Relaxed structures from a DFT study of CHCN adsorbed on Cu(111)

They can include metastable forms and reference structures, such as a clean host or a free molecule. Learned potentials proposed many of the starting structures, and made any amorphous part.

A slab (C2Cu64HN), relaxed in rev-vdW-DF2 with the first 32 atoms held:
68
Lattice="10.2041 0 0 -5.102 8.837 0 0 0 22.5" pbc="T T F"
Cu 1.276 0.736 6
Cu 3.826 0.736 6
Cu 6.378 0.736 6
Cu 8.929 0.736 6
Cu 0 2.946 6
Cu 2.551 2.946 6
Cu 5.102 2.946 6
Cu 7.653 2.946 6
Cu -1.276 5.155 6
Cu 1.275 5.155 6
Cu 3.826 5.155 6
Cu 6.378 5.155 6
Cu -2.551 7.364 6
Cu 0 7.364 6
Cu 2.551 7.364 6
Cu 5.102 7.364 6
Cu 0 0 8.083
Cu 2.551 0 8.083
Cu 5.102 0 8.083
Cu 7.653 0 8.083
Cu -1.276 2.209 8.083
Cu 1.275 2.209 8.083
Cu 3.826 2.209 8.083
Cu 6.378 2.209 8.083
Cu -2.551 4.418 8.083
Cu 0 4.418 8.083
Cu 2.551 4.418 8.083
Cu 5.102 4.418 8.083
Cu -3.827 6.628 8.083
Cu -1.276 6.628 8.083
Cu 1.276 6.628 8.083
Cu 3.826 6.628 8.083
Cu 5.065 1.499 10.134
Cu -1.308 3.69 10.146
Cu 1.247 3.691 10.142
Cu 6.341 3.684 10.132
Cu -2.58 5.904 10.14
Cu -0.03 5.909 10.143
Cu -3.844 8.119 10.117
Cu -1.295 8.131 10.129
Cu -0.033 1.477 10.167
Cu 2.499 1.481 10.166
Cu 7.65 1.47 10.18
Cu 3.792 3.731 10.185
Cu 2.533 5.9 10.169
Cu 5.062 5.913 10.175
Cu 1.264 8.111 10.157
Cu 3.8 8.115 10.18
Cu 3.777 0.765 12.205
Cu 6.303 0.774 12.193
Cu -0.043 2.99 12.192
Cu 2.499 2.951 12.201
Cu 5.054 2.969 12.211
Cu 7.603 2.975 12.205
Cu 1.194 5.144 12.183
Cu 6.378 5.135 12.178
Cu -1.313 5.167 12.216
Cu -2.519 7.371 12.179
Cu -0.063 7.39 12.201
Cu 2.404 7.365 12.212
Cu 5.234 7.377 12.16
Cu 1.231 0.751 12.277
Cu 8.871 0.832 12.328
Cu 3.775 5.162 12.356
C 4.79 8.729 13.787
N 3.477 6.511 13.885
C 4.114 7.555 13.966
H 0.259 0.316 14.619

A slab (C2Cu64HN), relaxed in rev-vdW-DF2 with the first 32 atoms held:
68
Lattice="10.2041 0 0 -5.102 8.837 0 0 0 22.5" pbc="T T F"
Cu 1.276 0.736 6
Cu 3.826 0.736 6
Cu 6.378 0.736 6
Cu 8.929 0.736 6
Cu 0 2.946 6
Cu 2.551 2.946 6
Cu 5.102 2.946 6
Cu 7.653 2.946 6
Cu -1.276 5.155 6
Cu 1.275 5.155 6
Cu 3.826 5.155 6
Cu 6.378 5.155 6
Cu -2.551 7.364 6
Cu 0 7.364 6
Cu 2.551 7.364 6
Cu 5.102 7.364 6
Cu 0 0 8.083
Cu 2.551 0 8.083
Cu 5.102 0 8.083
Cu 7.653 0 8.083
Cu -1.276 2.209 8.083
Cu 1.275 2.209 8.083
Cu 3.826 2.209 8.083
Cu 6.378 2.209 8.083
Cu -2.551 4.418 8.083
Cu 0 4.418 8.083
Cu 2.551 4.418 8.083
Cu 5.102 4.418 8.083
Cu -3.827 6.628 8.083
Cu -1.276 6.628 8.083
Cu 1.276 6.628 8.083
Cu 3.826 6.628 8.083
Cu -0.028 1.482 10.14
Cu 5.069 1.489 10.133
Cu -1.301 3.694 10.143
Cu 1.252 3.695 10.14
Cu 3.796 3.694 10.128
Cu 6.341 3.691 10.132
Cu -2.583 5.9 10.141
Cu -0.025 5.908 10.146
Cu -3.856 8.116 10.136
Cu -1.302 8.119 10.137
Cu 2.496 1.476 10.171
Cu 7.648 1.472 10.175
Cu 2.526 5.927 10.175
Cu 5.071 5.928 10.173
Cu 1.266 8.107 10.167
Cu 3.802 8.114 10.207
Cu 3.781 0.756 12.195
Cu 6.312 0.781 12.184
Cu -0.028 3.007 12.194
Cu 2.516 2.959 12.194
Cu 5.056 2.959 12.207
Cu 7.599 2.991 12.198
Cu 3.794 5.136 12.182
Cu 6.355 5.142 12.198
Cu -1.313 5.169 12.211
Cu 1.225 5.15 12.196
Cu -2.546 7.363 12.186
Cu -0.066 7.379 12.196
Cu 1.222 0.755 12.259
Cu 8.911 0.872 12.271
Cu 2.439 7.342 12.296
Cu 5.175 7.321 12.265
C 5.063 8.781 13.727
C 3.84 8.24 14.074
N 2.756 7.738 14.257
H 0.61 0.248 14.558

A slab (C2Cu64HN), relaxed in rev-vdW-DF2 with the first 32 atoms held:
68
Lattice="10.2041 0 0 -5.102 8.837 0 0 0 22.5" pbc="T T F"
Cu 1.276 0.736 6
Cu 3.826 0.736 6
Cu 6.378 0.736 6
Cu 8.929 0.736 6
Cu 0 2.946 6
Cu 2.551 2.946 6
Cu 5.102 2.946 6
Cu 7.653 2.946 6
Cu -1.276 5.155 6
Cu 1.275 5.155 6
Cu 3.826 5.155 6
Cu 6.378 5.155 6
Cu -2.551 7.364 6
Cu 0 7.364 6
Cu 2.551 7.364 6
Cu 5.102 7.364 6
Cu 0 0 8.083
Cu 2.551 0 8.083
Cu 5.102 0 8.083
Cu 7.653 0 8.083
Cu -1.276 2.209 8.083
Cu 1.275 2.209 8.083
Cu 3.826 2.209 8.083
Cu 6.378 2.209 8.083
Cu -2.551 4.418 8.083
Cu 0 4.418 8.083
Cu 2.551 4.418 8.083
Cu 5.102 4.418 8.083
Cu -3.827 6.628 8.083
Cu -1.276 6.628 8.083
Cu 1.276 6.628 8.083
Cu 3.826 6.628 8.083
Cu 2.513 1.481 10.14
Cu 5.088 1.494 10.129
Cu 7.638 1.489 10.125
Cu -1.295 3.695 10.127
Cu 6.355 3.7 10.128
Cu -2.58 5.918 10.141
Cu 2.521 5.905 10.148
Cu 5.07 5.905 10.139
Cu 3.792 8.112 10.144
Cu -0.013 1.47 10.163
Cu 1.26 3.684 10.163
Cu 3.788 3.69 10.164
Cu -0.036 5.929 10.175
Cu -3.845 8.125 10.2
Cu -1.307 8.13 10.182
Cu 1.222 8.103 10.186
Cu 8.88 0.747 12.203
Cu 6.395 0.776 12.18
Cu 3.891 0.922 12.151
Cu -0.064 2.981 12.197
Cu 5.117 3.028 12.192
Cu 7.623 2.961 12.199
Cu -1.311 5.12 12.177
Cu 1.245 5.162 12.206
Cu 3.776 5.176 12.209
Cu 6.32 5.159 12.187
Cu -2.618 7.263 12.222
Cu 2.505 7.373 12.222
Cu 5.029 7.37 12.199
Cu 1.17 0.793 12.305
Cu 2.515 2.956 12.291
Cu -0.039 7.39 12.353
C 2.486 1.221 13.774
C 3.137 0.029 13.934
N -1.406 7.773 13.878
H 2.399 1.901 14.627

A slab (C2Cu64HN), relaxed in rev-vdW-DF2 with the first 32 atoms held:
68
Lattice="10.2041 0 0 -5.102 8.837 0 0 0 22.5" pbc="T T F"
Cu 1.276 0.736 6
Cu 3.826 0.736 6
Cu 6.378 0.736 6
Cu 8.929 0.736 6
Cu 0 2.946 6
Cu 2.551 2.946 6
Cu 5.102 2.946 6
Cu 7.653 2.946 6
Cu -1.276 5.155 6
Cu 1.275 5.155 6
Cu 3.826 5.155 6
Cu 6.378 5.155 6
Cu -2.551 7.364 6
Cu 0 7.364 6
Cu 2.551 7.364 6
Cu 5.102 7.364 6
Cu 0 0 8.083
Cu 2.551 0 8.083
Cu 5.102 0 8.083
Cu 7.653 0 8.083
Cu -1.276 2.209 8.083
Cu 1.275 2.209 8.083
Cu 3.826 2.209 8.083
Cu 6.378 2.209 8.083
Cu -2.551 4.418 8.083
Cu 0 4.418 8.083
Cu 2.551 4.418 8.083
Cu 5.102 4.418 8.083
Cu -3.827 6.628 8.083
Cu -1.276 6.628 8.083
Cu 1.276 6.628 8.083
Cu 3.826 6.628 8.083
Cu -0.024 1.487 10.146
Cu 2.526 1.488 10.144
Cu -1.308 3.693 10.15
Cu 1.252 3.705 10.13
Cu 3.809 3.689 10.147
Cu 6.35 3.687 10.148
Cu -0.033 5.907 10.133
Cu 2.526 5.908 10.132
Cu -3.85 8.117 10.144
Cu -1.3 8.117 10.137
Cu 3.798 8.116 10.137
Cu 5.089 1.5 10.206
Cu 7.615 1.506 10.197
Cu -2.589 5.899 10.161
Cu 5.091 5.891 10.161
Cu 1.247 8.142 10.164
Cu 3.76 0.742 12.188
Cu 8.935 0.744 12.187
Cu 1.243 0.751 12.218
Cu -0.008 2.966 12.191
Cu 2.491 2.964 12.192
Cu -1.271 5.208 12.203
Cu 1.239 5.175 12.2
Cu 3.751 5.204 12.197
Cu -2.593 7.383 12.197
Cu -0.051 7.364 12.187
Cu 2.535 7.359 12.189
Cu 5.079 7.376 12.196
Cu 6.354 0.661 12.299
Cu 4.979 3.046 12.265
Cu 7.692 3.061 12.253
Cu 6.354 5.168 12.276
C 6.29 3.642 13.741
C 6.434 2.313 14.08
N 6.543 1.122 14.254
H 6.229 4.361 14.567

A slab (C2Cu64HN), relaxed in rev-vdW-DF2 with the first 32 atoms held:
68
Lattice="10.2041 0 0 -5.102 8.837 0 0 0 22.5" pbc="T T F"
Cu 1.276 0.736 6
Cu 3.826 0.736 6
Cu 6.378 0.736 6
Cu 8.929 0.736 6
Cu 0 2.946 6
Cu 2.551 2.946 6
Cu 5.102 2.946 6
Cu 7.653 2.946 6
Cu -1.276 5.155 6
Cu 1.275 5.155 6
Cu 3.826 5.155 6
Cu 6.378 5.155 6
Cu -2.551 7.364 6
Cu 0 7.364 6
Cu 2.551 7.364 6
Cu 5.102 7.364 6
Cu 0 0 8.083
Cu 2.551 0 8.083
Cu 5.102 0 8.083
Cu 7.653 0 8.083
Cu -1.276 2.209 8.083
Cu 1.275 2.209 8.083
Cu 3.826 2.209 8.083
Cu 6.378 2.209 8.083
Cu -2.551 4.418 8.083
Cu 0 4.418 8.083
Cu 2.551 4.418 8.083
Cu 5.102 4.418 8.083
Cu -3.827 6.628 8.083
Cu -1.276 6.628 8.083
Cu 1.276 6.628 8.083
Cu 3.826 6.628 8.083
Cu -0.02 1.486 10.145
Cu 1.236 3.697 10.128
Cu 3.797 3.699 10.134
Cu 6.363 3.69 10.145
Cu -0.037 5.905 10.125
Cu 2.516 5.909 10.129
Cu -3.849 8.117 10.146
Cu 1.244 8.125 10.14
Cu 3.804 8.113 10.141
Cu 2.552 1.474 10.188
Cu 5.074 1.501 10.182
Cu 7.614 1.499 10.194
Cu -1.319 3.685 10.164
Cu -2.588 5.897 10.162
Cu 5.089 5.897 10.161
Cu -1.299 8.14 10.175
Cu 6.363 0.646 12.206
Cu 1.252 0.747 12.216
Cu 8.927 0.738 12.196
Cu -0.023 2.957 12.201
Cu 2.473 2.987 12.181
Cu 4.987 3.125 12.17
Cu -1.285 5.188 12.194
Cu 1.232 5.17 12.201
Cu 3.741 5.232 12.196
Cu -0.038 7.328 12.18
Cu -2.595 7.37 12.2
Cu 2.533 7.369 12.193
Cu 5.081 7.379 12.208
Cu 7.68 3.004 12.305
Cu 6.35 5.173 12.274
Cu 3.792 0.741 12.359
C 6.376 3.362 13.794
N 5.117 1.111 13.895
C 5.702 2.187 13.967
H 6.458 4.067 14.625
